Relaxed point defects in Hg2InAgSe4 (I-4)

Each is one defect in a periodic cell, named by the atoms that it adds and removes. Nearby atoms may have rearranged, and its site needn't be the most stable one. Unless it was free, the lattice is the bulk crystal's, which may come from another functional.

Se in place of one Ag atom (Ag5Hg12In6Se25, charge +1), loosely relaxed in r2SCAN+rVV10:
48
Lattice="3.0403 -9.121 -6.1192 3.0403 9.121 -6.1192 9.121 -3.0403 6.1192" pbc="T T T"
Hg 6.119 -3.175 -9.366
Ag 9.064 0.034 -9.162
Hg 6.05 3.006 -9.219
Se 4.556 -4.585 -7.698
Se 7.454 -1.437 -7.747
Se 4.488 1.524 -7.675
In 6.025 0.086 -6.182
In 6.03 -5.981 -6.114
Hg 3.057 -3.005 -6.129
Hg 3.087 3.247 -6.126
Hg 8.837 -2.787 -6.014
Se 7.716 1.439 -4.686
Se 4.608 -7.58 -4.635
Se 7.585 -4.605 -4.569
Se 13.649 -4.586 -4.611
Se 10.735 -1.592 -4.627
Se 4.669 -1.489 -4.613
Se 4.789 4.51 -4.584
Hg 3.035 0.065 -3.259
Ag 6.112 -3.051 -3.098
Ag 12.194 -3.101 -3.055
Hg 9.134 -6.133 -2.994
Hg 9.212 -0.12 -3.017
Se 6.556 2.48 -2.449
Se 10.483 -10.674 -1.555
Se 4.475 -4.435 -1.618
Se 1.546 -1.437 -1.604
Se 10.614 1.625 -1.599
Se 7.533 -7.63 -1.523
Se 10.624 -4.497 -1.528
Se 7.596 -1.59 -1.529
Se 7.527 4.519 -1.433
Se 4.51 1.435 -1.34
Hg 6.045 -5.882 -0.1
In 2.948 -2.988 -0.076
Hg 12.122 -12.122 -0.024
In 9.073 -9.095 -0.032
In 9.147 -3.014 0.007
In 9.125 3.006 0.02
Hg 6.212 -0.125 0.201
Se 10.592 -7.616 1.473
Se 7.703 -4.583 1.527
Se 4.409 -1.532 1.542
Se 10.587 -1.412 1.471
Se 7.71 1.514 1.608
Hg 6.026 -3.088 2.882
Ag 9.225 -6.079 3.075
Ag 9.089 -0.106 3.186

Se in place of one Ag atom (Ag5Hg12In6Se25, charge +2, atomic moments summing to 0.7 μB), relaxed in r2SCAN+rVV10:
48
Lattice="3.0403 -9.121 -6.1192 3.0403 9.121 -6.1192 9.121 -3.0403 6.1192" pbc="T T T"
Hg 6.03 -3.087 -9.209
Hg 6.039 3.02 -9.196
Se 4.511 -4.625 -7.681
Se 7.521 -1.409 -7.75
Se 4.497 1.485 -7.691
In 6.039 0.065 -6.187
In 6.025 -5.958 -6.084
In 12.11 0.023 -6.128
Hg 3.092 3.135 -6.126
Hg 8.823 -2.805 -5.985
Se 7.704 1.454 -4.675
Se 4.6 -7.566 -4.634
Se 13.655 -4.576 -4.648
Se 10.703 -1.571 -4.616
Se 4.702 -1.532 -4.627
Se 4.659 4.592 -4.577
Se 7.603 -4.62 -4.548
Hg 3.027 -0.044 -3.289
Ag 6.058 -9.078 -3.118
Ag 6.127 -3.071 -3.079
Ag 12.186 -3.099 -3.108
Hg 9.217 -0.087 -2.981
Hg 9.153 -6.124 -2.934
Se 6.351 2.708 -2.635
Se 4.503 -4.468 -1.605
Se 1.568 -1.476 -1.578
Se 10.653 1.615 -1.569
Se 10.491 -10.674 -1.527
Se 7.537 -7.661 -1.535
Se 10.651 -4.477 -1.525
Se 7.601 -1.59 -1.532
Se 7.535 4.495 -1.455
Se 4.525 1.499 -1.408
Hg 6.085 -5.922 -0.105
In 3.005 -3.016 -0.059
Hg 12.152 -6.056 0.004
In 9.153 -3.011 0.007
In 9.143 2.966 0.045
Hg 6.208 -0.092 0.146
Se 10.584 -7.617 1.492
Se 7.717 -4.596 1.521
Se 4.452 -1.531 1.522
Se 10.593 -1.445 1.514
Se 7.682 1.513 1.613
Hg 6.098 -3.054 2.872
Ag 9.216 -6.07 3.079
Ag 9.054 -0.121 3.151
Hg 9.123 -2.999 6.079

Se in place of one Hg atom (Ag6Hg11In6Se25, charge +1, atomic moments summing to 0.7 μB), loosely relaxed in r2SCAN+rVV10:
48
Lattice="3.0403 -9.121 -6.1192 3.0403 9.121 -6.1192 9.121 -3.0403 6.1192" pbc="T T T"
Hg 6.047 -2.887 -9.12
Se 6.141 2.798 -8.592
Se 4.586 -4.597 -7.746
Se 7.677 -1.371 -7.685
Se 4.526 1.61 -7.278
In 6.13 -6.04 -6.233
Hg 9.142 -2.96 -6.053
In 5.936 6.157 -6.126
In 6.169 -0.098 -6.016
Hg 9.4 2.724 -5.962
Se 4.636 -7.5 -4.722
Se 7.549 -4.551 -4.629
Se 13.656 -4.485 -4.643
Se 4.605 -1.625 -4.631
Se 10.764 -1.456 -4.585
Se 7.591 1.469 -4.52
Se 4.58 4.631 -4.525
Ag 6.065 -9.082 -3.279
Hg 9.207 -5.977 -3.11
Ag 6.09 3.053 -3.111
Hg 9.028 6.081 -3.05
Ag 5.876 -3.298 -3.025
Ag 12.399 -2.824 -3.018
Hg 9.067 -0.183 -2.964
Hg 3.112 -0.097 -3.05
Se 7.668 -7.683 -1.7
Se 10.618 -10.604 -1.625
Se 10.739 -4.397 -1.628
Se 7.454 -1.718 -1.564
Se 1.444 -1.617 -1.644
Se 4.575 1.557 -1.611
Se 10.54 1.616 -1.609
Se 7.531 4.536 -1.533
Se 4.47 -4.726 -1.307
In 9.168 -9.097 -0.082
Hg 12.08 -6.145 -0.102
In 9.11 -3.079 -0.07
Hg 0.057 0.085 -0.068
Hg 6.126 0.085 -0.019
In 9.104 3.128 -0.023
Hg 11.79 0.338 0.303
Se 4.527 -1.554 1.408
Se 10.644 -7.659 1.476
Se 7.625 -4.531 1.503
Se 10.587 -1.643 1.524
Se 7.705 1.545 1.507
Ag 9.105 -6.174 2.895
Ag 9.157 -0.033 3.013

Se in place of one In atom (Ag6Hg12In5Se25, charge +1), relaxed in r2SCAN+rVV10:
48
Lattice="3.0403 -9.121 -6.1192 3.0403 9.121 -6.1192 9.121 -3.0403 6.1192" pbc="T T T"
Hg 6.025 2.962 -9.168
Hg 6.161 -2.954 -9.141
Se 4.622 -4.586 -7.673
Se 7.742 -1.425 -7.65
Se 4.49 1.489 -7.56
Hg 3.074 -3.054 -6.156
In 6.092 -6.044 -6.097
Hg 9.164 -3.11 -6.109
Se 6.054 -0.028 -6.121
In 6.066 6.062 -6.135
Se 7.549 1.385 -4.653
Se 4.608 -7.582 -4.609
Se 7.558 -4.552 -4.554
Se 13.647 -4.59 -4.601
Se 10.722 -1.512 -4.611
Se 4.572 -1.397 -4.567
Se 4.612 4.564 -4.577
Ag 6.132 -9.107 -3.156
Ag 6.119 2.953 -3.157
Ag 6.001 -3.015 -3.116
Ag 12.226 -3.004 -3.083
Hg 9.149 -6.061 -3.017
Hg 9.109 -0.155 -2.987
Hg 9.124 6.083 -3.006
Hg 2.977 0.119 -2.917
Se 4.508 -4.522 -1.577
Se 1.507 -1.606 -1.553
Se 10.58 1.579 -1.597
Se 7.593 4.445 -1.582
Se 10.648 -10.573 -1.541
Se 7.613 -7.668 -1.55
Se 10.671 -4.477 -1.53
Se 7.544 -1.638 -1.497
Se 4.59 1.613 -1.493
Hg 6.082 -6.051 -0.089
In 9.144 -9.101 -0.011
In 9.093 -3.098 0.011
In 9.108 3.033 -0.005
Hg 6.083 0.01 0.054
Hg 12.029 0.117 0.085
Se 10.626 -7.607 1.526
Se 7.605 -4.591 1.54
Se 4.519 -1.582 1.515
Se 10.552 -1.562 1.526
Se 7.66 1.538 1.551
Ag 9.118 -6.101 3.022
Ag 9.155 0.021 3.067
Hg 9.123 -3.045 6.109

Ag in place of one Se atom (Ag7Hg12In6Se23, charge +1), loosely relaxed in r2SCAN+rVV10:
48
Lattice="3.0403 -9.121 -6.1192 3.0403 9.121 -6.1192 9.121 -3.0403 6.1192" pbc="T T T"
Hg 6.176 0.011 -12.119
Hg 6.058 -3.121 -9.331
Hg 5.924 2.872 -9.183
Ag 9.096 -0.023 -8.801
Se 4.602 -4.656 -7.668
Se 7.351 -1.51 -7.629
Se 4.534 1.311 -7.647
Hg 8.951 -3.15 -6.37
Hg 3.321 -2.898 -6.16
In 6.062 -6.138 -6.097
In 6.329 0.443 -5.868
Ag 8.971 0.604 -5.556
Se 10.633 -1.442 -4.753
Se 4.649 4.46 -4.681
Se 7.521 -4.565 -4.605
Se 13.573 -4.556 -4.596
Se 4.714 -1.287 -4.63
Se 4.699 -7.644 -4.464
Hg 9.227 -5.956 -3.174
Ag 5.957 -3.022 -3.191
Ag 11.995 -3.042 -3.121
Hg 2.934 -0.119 -3.112
Ag 5.877 3.224 -2.802
Hg 9.262 -0.227 -2.732
Se 4.42 -4.481 -1.635
Se 4.471 1.487 -1.563
Se 10.68 1.588 -1.551
Se 7.696 4.51 -1.585
Se 10.673 -10.672 -1.494
Se 7.721 -7.553 -1.462
Se 10.629 -4.523 -1.466
Se 7.484 -1.672 -1.517
Se 1.455 -1.612 -1.519
Hg 5.959 -5.829 -0.072
Hg 12.17 -0.143 -0.053
In 9.317 -9.051 -0.008
In 9.067 -3.082 0.037
In 3.034 -3.006 0.004
Hg 6.024 0.027 0.024
In 9.118 3.01 -0.004
Se 10.787 -7.537 1.469
Se 10.523 -1.531 1.526
Se 7.662 1.485 1.521
Se 7.604 -4.598 1.592
Se 4.399 -1.444 1.574
Ag 9.199 -6.16 2.966
Hg 6.056 -2.907 2.969
Ag 9.088 -0.022 3.121

Ag in place of one Se atom (Ag7Hg12In6Se23, charge +3), relaxed in r2SCAN+rVV10:
48
Lattice="3.0403 -9.121 -6.1192 3.0403 9.121 -6.1192 9.121 -3.0403 6.1192" pbc="T T T"
Hg 5.94 -3.32 -9.59
Ag 9.022 0.036 -9.166
Se 7.377 -1.613 -7.784
Se 4.483 1.625 -7.716
Se 4.618 -4.506 -7.614
In 5.525 -0.364 -6.573
Ag 9.205 -0.404 -6.426
In 6.076 -6.088 -6.169
Hg 9.031 -3.308 -6.094
Hg 3.02 -3.04 -6.063
Hg 2.986 3.026 -5.991
Se 4.63 -7.623 -4.662
Se 4.771 4.445 -4.626
Se 7.412 -4.551 -4.516
Se 13.564 -4.521 -4.536
Se 4.558 -1.458 -4.509
Se 10.669 -1.451 -4.535
Hg 3.144 -6.145 -3.169
Hg 9.215 -5.955 -3.232
Hg 2.903 0.067 -3.053
Ag 5.985 -3.012 -2.984
Ag 12.101 -3.075 -2.935
Ag 5.894 3.434 -2.556
Hg 9.486 -0.253 -2.501
Se 4.537 1.555 -1.562
Se 10.647 -10.555 -1.456
Se 7.685 -7.623 -1.524
Se 4.468 -4.52 -1.522
Se 1.523 -1.558 -1.494
Se 7.552 -1.604 -1.468
Se 7.781 4.696 -1.506
Se 10.563 -4.527 -1.449
Se 10.724 1.708 -1.431
Hg 6.449 -5.657 -0.328
In 3.055 -2.977 0.024
Hg 6.079 0.09 0.018
In 9.071 3.073 0.048
Hg 12.123 6.032 0.016
In 9.238 -9.051 0.095
In 9.103 -3.03 0.096
Se 4.456 -1.412 1.527
Se 10.647 -7.565 1.632
Se 10.486 -1.441 1.604
Se 7.684 1.504 1.57
Se 7.651 -4.515 1.666
Hg 6.131 -2.765 2.951
Ag 9.182 -6.047 3.069
Ag 9.123 0.094 3.247

Ag in place of one Se atom (Ag7Hg12In6Se23, charge -1), loosely relaxed in r2SCAN+rVV10:
48
Lattice="3.0403 -9.121 -6.1192 3.0403 9.121 -6.1192 9.121 -3.0403 6.1192" pbc="T T T"
Hg 6.068 -3.211 -9.039
Hg 5.974 3.27 -9.044
Se 4.457 1.39 -7.857
Se 7.721 -1.633 -7.728
Se 4.545 -4.789 -7.614
Hg 8.607 1.725 -6.575
In 6.227 0.088 -6.426
Hg 3.208 -2.969 -6.106
In 12.217 -0.087 -6.07
In 6.118 -6.164 -6.017
Hg 9.324 -2.847 -5.82
Ag 6.578 2.487 -4.935
Se 4.9 -1.413 -4.675
Se 7.543 -4.497 -4.587
Se 4.733 4.379 -4.59
Se 13.761 -4.614 -4.499
Se 4.586 -7.548 -4.439
Se 10.485 -1.017 -4.387
Ag 11.95 -2.963 -3.439
Hg 9.303 -5.88 -3.177
Hg 3.111 -0.106 -3.165
Hg 8.135 1.184 -3.075
Ag 12.039 3.098 -3.101
Ag 6.179 -9.104 -3.049
Ag 6.188 -2.932 -2.851
Ag 6.071 3.179 -2.346
Se 7.892 -7.66 -1.624
Se 1.606 -1.68 -1.555
Se 7.936 -1.482 -1.602
Se 10.619 1.505 -1.565
Se 10.684 -10.727 -1.453
Se 4.719 -4.598 -1.452
Se 10.777 -4.442 -1.533
Se 4.517 1.389 -1.387
Se 7.807 4.697 -1.29
Hg 12.091 -0.089 -0.087
In 9.057 -3.175 0.018
In 3.152 -3.129 -0.007
Hg 6.215 -0.337 -0.024
Hg 0.203 -0.056 0.052
In 9.284 2.992 0.058
Se 7.484 -4.829 1.237
Se 10.63 -7.512 1.457
Se 10.573 -1.64 1.548
Se 7.654 1.512 1.474
Se 4.569 -1.64 1.602
Hg 6.36 -3.237 2.934
Ag 9.023 -0.093 3.013

Ag in place of one Se atom (Ag7Hg12In6Se23, charge -3), loosely relaxed in r2SCAN+rVV10:
48
Lattice="3.0403 -9.121 -6.1192 3.0403 9.121 -6.1192 9.121 -3.0403 6.1192" pbc="T T T"
Hg 6.179 -0.028 -12.165
Hg 6.114 -3.214 -9.273
Hg 6.067 3.109 -9.085
Ag 9.183 -0.026 -9.01
Se 7.528 -1.636 -7.752
Se 4.55 -4.716 -7.676
Se 4.641 1.33 -7.725
In 6.097 -6.12 -6.116
Hg 3.133 -3.023 -6.095
Hg 9.195 -2.881 -6.055
In 6.349 0.157 -5.991
Ag 8.956 0.544 -5.51
Hg 8.032 3.196 -5.137
Se 4.61 4.456 -4.787
Se 13.635 -4.615 -4.603
Se 7.554 -4.543 -4.622
Se 4.685 -1.483 -4.637
Se 4.671 -7.606 -4.514
Se 10.666 -1.255 -4.511
Ag 12.091 -3.024 -3.143
Hg 9.019 -6.105 -3.023
Ag 6.208 -2.871 -2.993
Hg 3.138 -0.016 -3.048
Hg 7.672 0.956 -2.963
Ag 12.098 2.946 -3.014
Ag 6.081 3.266 -3.013
Se 10.468 1.426 -1.674
Se 10.745 -10.666 -1.581
Se 10.691 -4.57 -1.572
Se 4.652 -4.461 -1.615
Se 1.539 -1.597 -1.563
Se 7.926 -1.591 -1.542
Se 4.635 1.566 -1.49
Se 7.619 -7.631 -1.367
Se 7.708 4.626 -1.447
Hg 12.12 -0.072 -0.314
In 9.236 -9.199 -0.081
In 3.114 -3.072 -0.097
Hg 6.195 -0.274 -0.063
In 9.189 2.971 -0.06
In 9.231 -3.123 0.063
Se 7.729 -4.689 1.407
Se 10.63 -7.636 1.485
Se 4.51 -1.575 1.548
Se 10.714 -1.53 1.508
Se 7.58 1.557 1.456
Hg 6.259 -3.169 2.92
Ag 9.093 0.007 2.888

Ag in place of one Se atom (Ag7Hg12In6Se23, charge -2, atomic moments summing to 0.7 μB), relaxed in r2SCAN+rVV10:
48
Lattice="3.0403 -9.121 -6.1192 3.0403 9.121 -6.1192 9.121 -3.0403 6.1192" pbc="T T T"
Hg 6.098 -3.207 -9.242
Ag 9.208 0.026 -8.976
Se 7.565 -1.631 -7.759
Se 4.546 -4.697 -7.66
Se 4.61 1.355 -7.745
In 6.122 -6.117 -6.138
Hg 3.142 -2.988 -6.097
Hg 9.211 -2.961 -6.08
In 6.336 0.17 -6.105
Hg 3.14 -9.137 -6.04
Ag 8.967 0.446 -5.593
Hg 8.035 3.031 -5.34
Se 4.646 4.455 -4.719
Se 7.547 -4.551 -4.609
Se 13.65 -4.589 -4.572
Se 4.746 -1.46 -4.649
Se 4.7 -7.6 -4.52
Se 10.651 -1.287 -4.536
Ag 12.057 -3.048 -3.129
Hg 3.135 -0.024 -3.101
Ag 12.095 3.001 -3.059
Ag 6.172 3.111 -3.122
Hg 9.061 -6.086 -3.044
Hg 3.043 -6.03 -3.008
Ag 6.153 -2.959 -2.988
Hg 7.994 1.041 -2.91
Se 10.754 -10.649 -1.563
Se 1.535 -1.575 -1.576
Se 7.803 -1.525 -1.586
Se 10.569 1.469 -1.592
Se 4.637 1.572 -1.551
Se 4.619 -4.503 -1.5
Se 10.642 -4.54 -1.529
Se 7.679 4.552 -1.477
Se 7.646 -7.585 -1.337
Hg 12.13 -0.11 -0.194
In 9.25 -9.178 -0.057
In 3.066 -3.018 -0.05
In 9.066 -3.125 0.017
Hg 6.141 -0.191 -0.028
In 9.207 2.996 -0.02
Se 7.565 -4.707 1.413
Se 10.649 -7.596 1.502
Se 10.621 -1.603 1.492
Se 7.609 1.552 1.482
Se 4.496 -1.538 1.574
Ag 9.125 -0.002 2.913
Hg 6.213 -3.11 2.993

Ag in place of one In atom (Ag7Hg12In5Se24, charge -2), relaxed in r2SCAN+rVV10:
48
Lattice="3.0403 -9.121 -6.1192 3.0403 9.121 -6.1192 9.121 -3.0403 6.1192" pbc="T T T"
Hg 6.068 0.014 -12.161
Hg 6.2 -3.036 -9.108
Hg 5.955 3.032 -9.082
Se 4.556 -4.599 -7.654
Se 7.595 -1.409 -7.683
Se 4.551 1.395 -7.672
Hg 9.068 -2.955 -6.239
Hg 3.117 2.971 -6.215
In 6.061 -6.075 -6.128
Ag 6.073 -0.008 -6.108
In 12.115 -0.013 -6.136
In 6.087 6.052 -6.12
Hg 3.091 -2.99 -6.009
Hg 9.06 3.018 -5.992
Se 4.595 -7.542 -4.561
Se 7.579 -4.577 -4.632
Se 4.656 -1.53 -4.567
Se 10.657 -1.515 -4.606
Se 7.505 1.512 -4.585
Se 4.614 4.537 -4.608
Se 13.638 -4.608 -4.549
Ag 6.094 -9.145 -3.109
Ag 6.093 -3.074 -3.073
Ag 12.136 -3.027 -3.086
Hg 3.051 -0.128 -3.113
Hg 9.107 0.123 -3.123
Hg 9.129 6.05 -3.053
Hg 9.091 -6.068 -3.026
Ag 6.092 3.029 -3.044
Se 7.648 -1.573 -1.574
Se 10.627 -10.592 -1.525
Se 7.568 -7.647 -1.53
Se 4.561 -4.527 -1.528
Se 10.641 -4.519 -1.524
Se 1.499 -1.581 -1.48
Se 4.504 1.558 -1.548
Se 10.643 1.58 -1.498
Se 7.625 4.493 -1.511
Hg 6.101 0.005 -0.066
In 9.159 -2.998 -0.016
In 9.139 3.04 0.019
Se 10.563 -7.631 1.486
Se 7.699 -4.521 1.512
Se 4.548 -1.545 1.494
Se 10.617 -1.521 1.542
Se 7.635 1.534 1.526
Ag 9.131 -6.096 3.053
Ag 9.123 0.004 3.053

Ag in place of one In atom (Ag7Hg12In5Se24, charge -1, atomic moments summing to 0.8 μB), relaxed in r2SCAN+rVV10:
48
Lattice="3.0403 -9.121 -6.1192 3.0403 9.121 -6.1192 9.121 -3.0403 6.1192" pbc="T T T"
Hg 6.076 0.024 -12.174
Hg 6.175 -3.026 -9.094
Hg 5.968 3.016 -9.092
Se 4.553 -4.601 -7.656
Se 7.603 -1.38 -7.691
Se 4.545 1.362 -7.69
Hg 9.065 -2.963 -6.208
Hg 3.113 2.957 -6.194
In 6.067 -6.07 -6.135
Ag 6.081 -0.003 -6.117
In 12.132 -0.002 -6.14
In 6.082 6.055 -6.119
Hg 3.095 -2.993 -6.006
Hg 9.076 3.033 -6.016
Se 4.606 -7.542 -4.567
Se 7.569 -4.566 -4.625
Se 13.639 -4.61 -4.565
Se 4.654 -1.51 -4.573
Se 10.652 -1.498 -4.6
Se 7.521 1.51 -4.592
Se 4.608 4.536 -4.592
Ag 6.107 -9.135 -3.125
Ag 6.077 -3.068 -3.072
Ag 12.121 -3.039 -3.117
Hg 3.046 -0.121 -3.08
Hg 9.102 0.113 -3.082
Ag 6.1 3.027 -3.063
Hg 9.131 6.055 -3.053
Hg 9.095 -6.065 -3.022
Se 7.634 -1.578 -1.57
Se 4.516 1.564 -1.553
Se 10.629 -10.592 -1.527
Se 7.569 -7.646 -1.526
Se 4.545 -4.53 -1.528
Se 10.648 -4.523 -1.523
Se 1.49 -1.59 -1.482
Se 10.661 1.574 -1.495
Se 7.61 4.494 -1.515
Hg 6.098 0.009 -0.06
In 9.156 -3.007 -0.02
In 9.128 3.027 0.022
Se 10.575 -7.634 1.503
Se 7.692 -4.52 1.517
Se 4.542 -1.548 1.501
Se 10.624 -1.533 1.542
Se 7.629 1.527 1.533
Ag 9.127 -6.093 3.04
Ag 9.129 -0.001 3.047

Hg in place of one Se atom (Ag6Hg13In6Se23, charge -2), relaxed in r2SCAN+rVV10:
48
Lattice="3.0403 -9.121 -6.1192 3.0403 9.121 -6.1192 9.121 -3.0403 6.1192" pbc="T T T"
Hg 6.096 -3.297 -9.322
Hg 6.111 3.06 -9.069
Ag 9.133 0.044 -8.993
Se 4.402 1.263 -8.022
Se 7.531 -1.668 -7.813
Se 4.545 -4.761 -7.728
In 5.909 -0.153 -6.381
Hg 3.339 3 -6.327
In 6.126 -6.152 -6.181
Hg 3.131 -9.116 -6.084
Hg 9.222 -2.897 -6.065
In 12.05 -0.021 -6.089
Hg 7.615 1.627 -5.454
Hg 9.602 3.32 -5.023
Se 7.598 -4.611 -4.695
Se 4.583 -1.648 -4.677
Se 4.68 -7.586 -4.558
Se 13.663 -4.589 -4.575
Se 4.844 4.419 -4.634
Se 10.324 -1.12 -4.501
Ag 11.773 -3.03 -3.499
Hg 9.014 -6.262 -3.113
Ag 6.044 -3.198 -3.079
Hg 3.013 -0.089 -3.139
Ag 6.239 2.892 -3.065
Ag 12.214 2.851 -2.952
Hg 9.101 6.152 -2.979
Hg 8.093 0.879 -2.714
Se 10.653 -4.589 -1.671
Se 7.674 -1.72 -1.626
Se 4.581 1.446 -1.557
Se 1.604 -1.648 -1.465
Se 10.643 1.41 -1.52
Se 7.646 4.52 -1.474
Se 10.647 -10.554 -1.419
Se 7.562 -7.54 -1.39
Se 4.695 -4.683 -1.426
Hg 12.111 -6.179 -0.086
In 9.334 -2.967 -0.127
In 3.231 -3.099 -0.05
Hg 6.183 -0.199 -0.041
In 9.257 3.006 -0.043
Se 10.802 -1.442 1.415
Se 7.679 1.507 1.434
Se 10.605 -7.678 1.51
Se 4.513 -1.502 1.584
Se 8.277 -4.042 1.989
Ag 9.082 -0.141 2.922

Hg in place of one Se atom (Ag6Hg13In6Se23, charge -1, atomic moments summing to 0.6 μB), loosely relaxed in r2SCAN+rVV10:
48
Lattice="3.0403 -9.121 -6.1192 3.0403 9.121 -6.1192 9.121 -3.0403 6.1192" pbc="T T T"
Hg 6.113 -0.019 -12.161
Hg 6.149 -3.277 -9.283
Ag 9.132 -0.029 -9.127
Hg 6.082 3.005 -9.136
Se 4.386 1.347 -7.944
Se 7.593 -1.647 -7.79
Se 4.585 -4.752 -7.719
In 5.905 -0.178 -6.447
In 6.144 -6.153 -6.166
In 12.081 -0.075 -6.068
Hg 3.205 2.897 -6.136
Hg 9.223 -2.891 -6.007
Hg 7.417 1.589 -5.129
Se 7.585 -4.593 -4.665
Se 4.588 -1.641 -4.712
Se 4.674 -7.593 -4.57
Se 4.851 4.353 -4.562
Se 10.349 -1.111 -4.469
Se 13.678 -4.548 -4.442
Ag 11.792 -2.967 -3.401
Hg 9.148 -6.119 -3.145
Ag 6.185 -2.98 -3.114
Hg 3.094 -0.131 -3.102
Ag 12.248 2.965 -2.978
Hg 9.183 6.037 -3.018
Ag 6.302 2.949 -2.868
Hg 8.361 1.03 -2.586
Se 7.672 -7.666 -1.571
Se 10.682 -4.554 -1.605
Se 4.595 -4.457 -1.636
Se 7.786 -1.588 -1.62
Se 4.607 1.446 -1.538
Se 10.644 -10.61 -1.448
Se 1.579 -1.605 -1.448
Se 10.777 1.536 -1.385
Se 7.701 4.566 -1.37
Hg 12.126 -6.232 -0.082
In 9.233 -3.04 -0.054
Hg 6.316 -5.877 -0.035
In 3.127 -3.101 0.016
Hg 6.174 -0.215 -0.036
In 9.284 3.053 0.083
Se 10.582 -7.673 1.511
Se 10.674 -1.57 1.541
Se 7.688 1.491 1.456
Se 7.856 -4.488 1.621
Se 4.552 -1.576 1.579
Ag 9.067 -0.097 2.995

Hg in place of one In atom (Ag6Hg13In5Se24, charge -1), relaxed in r2SCAN+rVV10:
48
Lattice="3.0403 -9.121 -6.1192 3.0403 9.121 -6.1192 9.121 -3.0403 6.1192" pbc="T T T"
Hg 6.069 0.011 -12.193
Hg 6.143 -3.042 -9.136
Hg 6.018 3.041 -9.123
Se 4.556 -4.608 -7.656
Se 7.634 -1.455 -7.706
Se 4.51 1.451 -7.708
Hg 9.08 -3.005 -6.179
Hg 3.094 3.018 -6.162
In 6.066 -6.074 -6.128
Hg 3.06 -3.011 -6.073
Hg 6.071 0.005 -6.111
In 12.141 -0.008 -6.129
Hg 9.101 3.027 -6.056
In 6.085 6.06 -6.12
Se 4.6 -7.558 -4.577
Se 7.56 -4.579 -4.609
Se 13.639 -4.602 -4.57
Se 10.673 -1.519 -4.611
Se 4.624 4.549 -4.59
Se 4.602 -1.559 -4.538
Se 7.565 1.544 -4.543
Ag 6.105 -9.12 -3.113
Ag 6.099 -3.062 -3.052
Ag 12.129 -3.057 -3.098
Hg 3.02 -0.07 -3.081
Hg 9.13 0.045 -3.086
Hg 9.123 6.064 -3.051
Hg 9.105 -6.079 -3.041
Ag 6.086 3.034 -3.03
Se 7.631 -1.571 -1.55
Se 10.631 -10.59 -1.531
Se 7.59 -7.655 -1.532
Se 4.559 -4.523 -1.526
Se 10.627 -4.513 -1.528
Se 1.5 -1.589 -1.497
Se 4.513 1.562 -1.543
Se 10.643 1.576 -1.512
Se 7.621 4.5 -1.513
In 9.14 -3.014 -0.005
Hg 6.09 0.014 -0.036
In 9.134 3.036 0.006
Se 10.577 -7.624 1.503
Se 7.681 -4.531 1.521
Se 4.539 -1.544 1.502
Se 10.608 -1.52 1.531
Se 7.644 1.533 1.527
Ag 9.124 -6.094 3.047
Ag 9.122 0 3.05

In in place of one Se atom (Ag6Hg12In7Se23, charge +1), loosely relaxed in r2SCAN+rVV10:
48
Lattice="3.0403 -9.121 -6.1192 3.0403 9.121 -6.1192 9.121 -3.0403 6.1192" pbc="T T T"
Hg 5.953 2.862 -9.373
Hg 6.116 -3.185 -9.246
Ag 9.117 -0.086 -9.213
Se 4.32 1.319 -7.982
Se 4.609 -4.741 -7.737
Se 7.564 -1.542 -7.745
In 6 0.101 -6.426
In 6.172 -6.147 -6.206
Hg 3.149 -3.107 -6.212
In 12.105 -0.012 -6.06
Hg 3.219 2.793 -6.094
Hg 9.084 -2.917 -6.03
Se 4.771 -1.591 -4.747
Se 4.705 -7.62 -4.64
Se 7.562 -4.616 -4.63
Se 4.774 4.429 -4.607
Se 13.719 -4.536 -4.518
Se 10.453 -1.255 -4.495
In 7.293 1.619 -4.415
Ag 11.797 -3.176 -3.388
Hg 3.132 -0.241 -3.221
Hg 9.083 -6.168 -3.092
Ag 6.044 -3.157 -3.02
Ag 12.266 2.967 -3.005
Hg 9.054 0.514 -2.74
Ag 5.996 3.321 -2.647
Se 4.415 -4.648 -1.594
Se 7.725 -1.668 -1.626
Se 4.606 1.418 -1.616
Se 10.599 -10.582 -1.469
Se 7.531 -7.698 -1.527
Se 10.626 -4.618 -1.547
Se 1.592 -1.573 -1.512
Se 7.743 4.622 -1.357
Se 10.899 1.623 -1.245
Hg 6.437 -5.639 -0.319
Hg 6.254 -0.086 -0.082
In 9.232 -3.052 -0.003
In 3.103 -3.042 0.004
Hg 0.033 0.015 -0.012
In 9.223 3.048 0.114
Se 10.613 -7.576 1.454
Se 4.583 -1.518 1.482
Se 7.676 1.496 1.518
Se 7.761 -4.545 1.628
Se 10.653 -1.585 1.584
Hg 6.095 -2.988 3.049
Ag 9.074 -0.094 3.032

In in place of one Se atom (Ag6Hg12In7Se23, charge +3), loosely relaxed in r2SCAN+rVV10:
48
Lattice="3.0403 -9.121 -6.1192 3.0403 9.121 -6.1192 9.121 -3.0403 6.1192" pbc="T T T"
Hg 6.097 -0.036 -12.15
Hg 5.932 -3.215 -9.485
Hg 6.063 2.722 -9.365
Ag 9.202 0.01 -8.81
Se 7.494 -1.662 -7.809
Se 4.437 1.374 -7.784
Se 4.618 -4.626 -7.655
Hg 8.99 -3.315 -6.255
In 5.878 -0.18 -6.337
Hg 3.125 -3.035 -6.168
In 6.078 -6.151 -6.142
Hg 3.149 2.947 -6.07
In 8.642 0.61 -5.91
Se 10.415 -1.288 -4.768
Se 4.783 -7.761 -4.557
Se 7.451 -4.58 -4.558
Se 13.515 -4.505 -4.556
Se 4.599 -1.486 -4.561
Se 4.716 4.492 -4.629
Hg 9.248 -5.965 -3.273
Ag 11.825 -2.979 -3.203
Hg 2.965 0.018 -3.077
Ag 5.968 -3.083 -3.036
Ag 5.874 3.414 -2.625
Hg 9.43 -0.289 -2.402
Se 4.309 -4.537 -1.64
Se 4.557 1.528 -1.571
Se 10.605 -4.541 -1.504
Se 7.52 -1.704 -1.454
Se 1.506 -1.543 -1.518
Se 10.776 1.638 -1.454
Se 7.799 4.599 -1.543
Se 10.678 -10.595 -1.447
Se 7.656 -7.454 -1.367
Hg 6.206 -5.218 -0.162
In 9.239 -9.053 0.022
In 3.027 -2.955 0.02
Hg 6.038 0.037 0.032
In 9.112 3.014 0.026
In 9.171 -3.067 0.081
Se 10.751 -7.632 1.54
Se 10.578 -1.471 1.542
Se 7.691 1.456 1.546
Se 4.453 -1.449 1.583
Se 7.766 -4.559 1.718
Hg 6.153 -2.826 2.978
Ag 9.314 -6.185 3.066
Ag 9.134 -0.018 3.157
